Relaxed point defects in GaB3As4 (I-42m)

Each is one defect in a periodic cell, named by the atoms that it adds and removes. Nearby atoms may have rearranged, and its site needn't be the most stable one. Unless it was free, the lattice is the bulk crystal's, which may come from another functional.

One interstitial H atom (As32B24Ga8H, charge +1), loosely relaxed in r2SCAN+rVV10:
65
Lattice="-10.0117 0 0 0 -10.0117 0 -5.0059 -5.0059 9.9487" pbc="T T T"
B -2.492 -7.506 0.017
Ga -5.029 -5.034 0
B -7.498 -2.5 0.019
B -2.518 -2.534 0.009
H -8.262 -8.269 0.096
As -3.631 -8.646 1.329
As -6.405 -6.407 1.335
As -1.365 -6.362 1.326
As -3.654 -3.662 1.324
As -8.642 -3.634 1.33
As -6.359 -1.37 1.329
As -1.408 -1.408 1.345
As -8.84 -8.849 1.608
B -2.51 -10.019 2.496
B -5.003 -7.526 2.488
B -7.519 -5.008 2.49
B -2.501 -5.003 2.492
B -10.018 -2.517 2.495
B -4.992 -2.508 2.492
B -7.451 -10.058 2.561
B -10.049 -7.458 2.558
As -3.884 -6.13 3.642
As -6.123 -3.883 3.639
As -8.899 -11.172 3.689
As -3.876 -11.138 3.663
As -11.166 -8.899 3.684
As -6.114 -8.878 3.679
As -8.875 -6.118 3.681
As -11.138 -3.882 3.66
Ga -12.5 -12.506 4.971
B -9.999 -10.008 4.996
B -4.991 -10.008 5.001
Ga -7.497 -7.502 4.989
Ga -2.512 -7.477 4.971
B -10.003 -5 4.998
B -4.997 -5.005 4.985
Ga -7.473 -2.52 4.969
As -11.133 -11.136 6.299
As -6.139 -11.142 6.3
As -8.864 -8.869 6.309
As -3.859 -8.845 6.295
As -11.14 -6.142 6.302
As -6.129 -6.132 6.311
As -8.845 -3.87 6.292
As -3.857 -3.861 6.292
B -9.952 -12.498 7.429
B -12.492 -9.959 7.43
B -4.982 -12.498 7.451
B -7.494 -10.004 7.47
B -9.998 -7.502 7.469
B -4.989 -7.488 7.477
B -12.493 -4.988 7.453
B -7.485 -5 7.477
As -11.304 -13.63 8.554
As -6.358 -13.616 8.637
As -8.619 -11.375 8.627
As -13.627 -11.315 8.553
As -11.375 -8.625 8.63
As -6.369 -8.631 8.629
As -13.613 -6.356 8.639
As -8.627 -6.379 8.628
B -12.403 -12.414 9.762
Ga -10.002 -15.011 9.944
Ga -15.002 -10.009 9.944
Ga -5.072 -5.072 9.941

One interstitial H atom (As32B24Ga8H, charge -1), loosely relaxed in r2SCAN+rVV10:
65
Lattice="-10.0117 0 0 0 -10.0117 0 -5.0059 -5.0059 9.9487" pbc="T T T"
B -7.988 -7.033 0.479
H -8.717 -6.305 1.108
As -3.649 -8.673 1.293
As -1.363 -6.394 1.31
As -3.629 -3.655 1.299
As -8.627 -3.645 1.313
As -6.35 -1.361 1.29
As -1.353 -1.38 1.295
As -8.695 -8.679 1.399
As -6.344 -6.325 1.399
B -7.492 -10.039 2.486
B -2.504 -10.041 2.458
B -10.069 -7.567 2.541
B -4.983 -7.528 2.486
B -7.455 -4.953 2.541
B -2.49 -5.026 2.467
B -9.995 -2.518 2.466
B -4.983 -2.505 2.458
As -8.872 -11.161 3.64
As -3.858 -11.164 3.628
As -6.117 -8.904 3.644
As -8.868 -6.154 3.645
As -3.86 -6.148 3.64
As -11.12 -3.899 3.629
As -11.188 -8.923 3.662
As -6.099 -3.833 3.662
Ga -7.485 -12.509 4.964
B -10.006 -10.035 4.962
B -4.984 -10.039 4.972
Ga -7.493 -7.528 4.957
Ga -2.513 -7.536 4.964
B -9.982 -5.039 4.964
B -4.987 -5.016 4.962
Ga -12.494 -2.526 4.952
As -11.105 -11.184 6.274
As -6.121 -11.164 6.301
As -8.859 -8.9 6.279
As -3.858 -8.903 6.301
As -11.12 -6.195 6.256
As -6.122 -6.163 6.28
As -8.827 -3.901 6.256
As -3.838 -3.914 6.271
B -9.96 -12.59 7.401
B -4.973 -12.557 7.442
B -12.475 -10.048 7.441
B -9.987 -7.536 7.447
B -12.443 -5.059 7.399
B -7.485 -5.034 7.447
B -7.494 -10.03 7.457
B -4.992 -7.528 7.457
As -11.424 -13.609 8.52
As -6.358 -13.668 8.616
As -13.614 -11.418 8.569
As -8.626 -11.432 8.592
As -11.365 -8.663 8.616
As -6.392 -8.63 8.615
As -13.601 -6.394 8.589
As -8.642 -6.38 8.612
Ga -10.065 -14.966 9.85
B -7.497 -12.541 9.946
Ga -9.994 -10.058 9.92
Ga -4.997 -10.024 9.889
B -12.494 -7.524 9.945
B -7.51 -7.512 9.937
Ga -14.973 -5.027 9.918

One interstitial H atom (As32B24Ga8H, atomic moments summing to 0.6 μB), relaxed in r2SCAN+rVV10:
65
Lattice="-10.0117 0 0 0 -10.0117 0 -5.0059 -5.0059 9.9487" pbc="T T T"
B -2.489 -7.506 0.019
Ga -5.03 -5.032 0
B -7.502 -2.494 0.017
B -2.519 -2.533 0.021
Ga -0.028 -0.026 0.03
H -8.132 -8.213 0.082
As -3.636 -8.651 1.324
As -6.411 -6.422 1.3
As -1.36 -6.375 1.342
As -3.657 -3.657 1.324
As -8.648 -3.64 1.324
As -6.38 -1.352 1.335
As -1.395 -1.4 1.338
As -8.883 -8.863 1.685
B -2.512 -10.02 2.501
B -5.019 -7.532 2.476
B -7.523 -5.028 2.472
B -2.506 -5.006 2.488
B -10.015 -2.52 2.5
B -5.003 -2.504 2.483
B -7.503 -10.089 2.605
B -10.099 -7.495 2.615
As -3.891 -6.136 3.634
As -6.129 -3.892 3.624
As -8.891 -11.203 3.722
As -3.882 -11.137 3.661
As -11.206 -8.892 3.724
As -6.131 -8.89 3.674
As -8.891 -6.132 3.676
As -11.139 -3.884 3.658
Ga -12.497 -12.5 4.965
B -10.005 -10.011 4.997
B -4.997 -10.001 5.001
Ga -7.5 -7.503 4.984
Ga -2.541 -7.477 4.992
B -9.996 -5.004 4.999
B -5 -5.007 4.978
Ga -7.466 -2.541 4.976
As -11.13 -11.131 6.296
As -6.14 -11.145 6.296
As -8.866 -8.869 6.311
As -3.887 -8.828 6.304
As -11.139 -6.145 6.295
As -6.133 -6.134 6.314
As -8.818 -3.885 6.288
As -3.856 -3.86 6.285
B -9.918 -12.506 7.398
B -4.977 -12.491 7.446
B -12.505 -9.938 7.412
B -12.478 -4.982 7.441
B -7.491 -10.002 7.473
B -9.996 -7.499 7.473
B -5 -7.483 7.493
B -7.479 -5.003 7.489
As -11.27 -13.611 8.502
As -13.604 -11.298 8.521
As -6.343 -13.619 8.645
As -8.616 -11.374 8.624
As -11.377 -8.62 8.628
As -6.368 -8.635 8.646
As -8.628 -6.378 8.641
As -13.615 -6.335 8.642
B -12.354 -12.387 9.662
Ga -10.023 -15 9.936
Ga -14.992 -10.036 9.942
